Relaxed surfaces of Pt2NiAl (P4/mmm)

Miller indices refer to the conventional cell with roughly a = 3.9 Å, c = 3.6 Å. A slab's termination, or an adsorbate's site, needn't be the most stable one. Unless it was free, the lattice is the bulk crystal's, which may come from another functional.

A (111) slab (5 Al, 5 Ni and 10 Pt atoms, net moment 4.9 μB), relaxed in r2SCAN+rVV10:
20
Lattice="5.2688 0 0 2.4144 4.6831 0 0 0 22.9158" pbc="T T F"
Al 1.313 0.801 7.067
Ni 5.145 3.136 7.091
Pt 3.922 0.777 7.187
Pt 2.487 3.13 7.187
Ni 2.879 1.755 9.323
Pt 5.519 1.765 9.27
Pt 4.098 4.097 9.27
Al 6.731 4.103 9.298
Ni 0.44 0.268 11.458
Pt 3.074 0.268 11.458
Pt 1.647 2.61 11.458
Al 4.282 2.61 11.458
Al 1.832 1.117 13.618
Pt 4.466 1.123 13.646
Pt 3.044 3.455 13.646
Ni 5.684 3.465 13.592
Pt 6.076 2.09 15.729
Pt 4.642 4.443 15.729
Ni 3.418 2.083 15.825
Al 7.25 4.419 15.849

A (212) slab (18 Al, 18 Ni and 36 Pt atoms, net moment 16.7 μB), relaxed in r2SCAN+rVV10:
72
Lattice="5.2688 0 0 -0.4401 16.3768 0 0 0 25.4098" pbc="T T F"
Ni 4.63 16.226 7.225
Pt 1.93 16.209 7.332
Al 0.889 13.954 7.738
Pt 3.505 14.015 7.817
Pt 1.105 5.867 7.875
Al 3.843 5.852 7.857
Ni -0.045 3.664 8.377
Pt 2.596 3.654 8.413
Ni 2.32 11.805 8.352
Pt 4.924 11.809 8.441
Pt 4.047 1.411 8.945
Al 1.365 1.495 8.886
Al 3.815 9.581 8.946
Pt 1.143 9.574 9.038
Ni -0.036 7.376 9.541
Pt 2.655 7.382 9.511
Pt -0.181 15.547 9.61
Ni 2.449 15.519 9.657
Al 1.443 5.105 10.236
Pt 1.241 13.273 10.23
Al 3.882 13.3 10.237
Pt 4.064 5.083 10.282
Pt 0.23 2.828 10.844
Ni 2.867 2.81 10.847
Pt 2.67 11.04 10.832
Ni 0.028 11.013 10.858
Pt 1.666 0.58 11.45
Al 4.294 0.57 11.441
Al 1.441 8.752 11.446
Pt 4.058 8.764 11.462
Pt 0.224 6.521 12.081
Ni 2.857 6.522 12.08
Ni 0.01 14.695 12.088
Pt 2.636 14.698 12.102
Pt 1.647 4.248 12.705
Al 4.282 4.248 12.705
Al 1.427 12.436 12.705
Pt 4.062 12.436 12.705
Ni 0.437 1.974 13.33
Pt 3.071 1.974 13.328
Pt 0.219 10.174 13.308
Ni 2.844 10.177 13.322
Pt 4.065 16.108 13.948
Pt 1.628 7.915 13.96
Al 4.269 7.926 13.969
Al 1.413 16.12 13.964
Ni 0.427 5.685 14.563
Pt 3.065 5.667 14.566
Pt 0.185 13.832 14.578
Ni 2.826 13.859 14.552
Pt 4.499 3.412 15.128
Al 1.851 3.391 15.174
Pt 1.613 11.599 15.18
Al 4.241 11.572 15.173
Pt 3.036 9.325 15.8
Ni 0.405 9.353 15.753
Pt 0.64 1.113 15.899
Ni 3.33 1.119 15.869
Pt 1.711 15.298 16.372
Al 1.929 7 16.523
Pt 4.517 7.084 16.465
Al 4.308 15.291 16.464
Pt 0.699 4.841 16.997
Ni 3.34 4.832 17.033
Pt 3.199 13.063 16.969
Ni 0.535 13.067 17.057
Pt 2.19 2.629 17.535
Al 4.721 2.643 17.553
Pt 4.619 10.857 17.593
Al 1.966 10.918 17.672
Pt 0.925 8.663 18.078
Ni 3.493 8.646 18.185

A (101) slab (8 Al, 8 Ni and 16 Pt atoms, net moment 6.8 μB), relaxed in r2SCAN+rVV10:
32
Lattice="5.2688 0 0 0 7.7562 0 0 0 24.7208" pbc="T T F"
Ni 0.051 0 7.349
Pt 2.792 0 7.334
Pt 1.241 1.964 8.451
Al 3.839 1.97 8.462
Pt 1.241 5.793 8.451
Al 3.839 5.786 8.462
Pt 5.03 3.878 9.627
Ni 2.424 3.878 9.66
Ni 2.434 0 9.77
Pt 5.08 0 9.835
Al 1.006 2.005 11.025
Al 1.006 5.751 11.025
Pt 3.628 1.943 11.065
Pt 3.628 5.813 11.065
Pt 2.136 0 12.329
Ni 4.872 3.878 12.303
Ni 4.785 0 12.418
Pt 2.252 3.878 12.392
Pt 0.761 1.935 13.656
Al 3.382 1.873 13.696
Pt 0.761 5.821 13.656
Al 3.382 5.883 13.696
Pt 4.578 3.878 14.886
Ni 1.955 3.878 14.951
Ni 1.964 0 15.061
Pt 4.627 0 15.093
Al 0.549 1.908 16.259
Pt 3.147 1.914 16.27
Al 0.549 5.848 16.259
Pt 3.147 5.842 16.27
Pt 1.597 3.878 17.387
Ni 4.338 3.878 17.372

A (221) slab (16 Al, 16 Ni and 32 Pt atoms, net moment 15.4 μB), relaxed in r2SCAN+rVV10:
64
Lattice="5.4844 0 0 0 15.2844 0 0 0 24.4584" pbc="T T F"
Pt 1.364 1.086 7.194
Pt 4.12 1.086 7.194
Ni 0 6.618 7.831
Al 2.742 6.582 7.882
Al 0 14.338 7.898
Ni 2.742 14.353 7.877
Pt 1.369 4.538 8.35
Pt 4.116 4.538 8.35
Pt 1.384 12.28 8.489
Pt 4.1 12.28 8.489
Al 0 2.403 8.847
Ni 2.742 2.386 8.906
Ni 0 10.085 9.021
Al 2.742 10.082 9.011
Pt 1.379 7.949 9.511
Pt 4.106 7.949 9.511
Pt 1.37 0.294 9.832
Pt 4.115 0.294 9.832
Al 0 5.634 10.236
Ni 2.742 5.651 10.246
Ni 0 13.368 10.396
Al 2.742 13.374 10.381
Pt 1.372 3.362 10.872
Pt 4.112 3.362 10.872
Pt 1.368 11.172 10.979
Pt 4.117 11.172 10.979
Al 0 9 11.528
Ni 2.742 9.023 11.526
Ni 0 1.346 11.781
Al 2.742 1.354 11.791
Pt 1.376 6.871 12.112
Pt 4.109 6.871 12.112
Pt 1.376 14.465 12.347
Pt 4.109 14.465 12.347
Ni 0 4.706 12.677
Al 2.742 4.698 12.667
Al 0 12.336 12.931
Ni 2.742 12.312 12.933
Pt 1.368 10.164 13.48
Pt 4.117 10.164 13.48
Pt 1.372 2.69 13.586
Pt 4.112 2.69 13.586
Ni 0 7.967 14.062
Al 2.742 7.962 14.077
Al 0 0.417 14.223
Ni 2.742 0.401 14.213
Pt 1.37 5.757 14.626
Pt 4.115 5.757 14.626
Pt 1.379 13.386 14.948
Pt 4.106 13.386 14.948
Ni 0 11.251 15.437
Al 2.742 11.254 15.447
Al 0 3.648 15.612
Ni 2.742 3.666 15.552
Pt 1.384 9.056 15.969
Pt 4.1 9.056 15.969
Pt 1.369 1.513 16.108
Pt 4.116 1.513 16.108
Al 0 6.998 16.56
Ni 2.742 6.983 16.582
Ni 0 14.718 16.628
Al 2.742 14.753 16.577
Pt 1.364 4.965 17.264
Pt 4.12 4.965 17.264
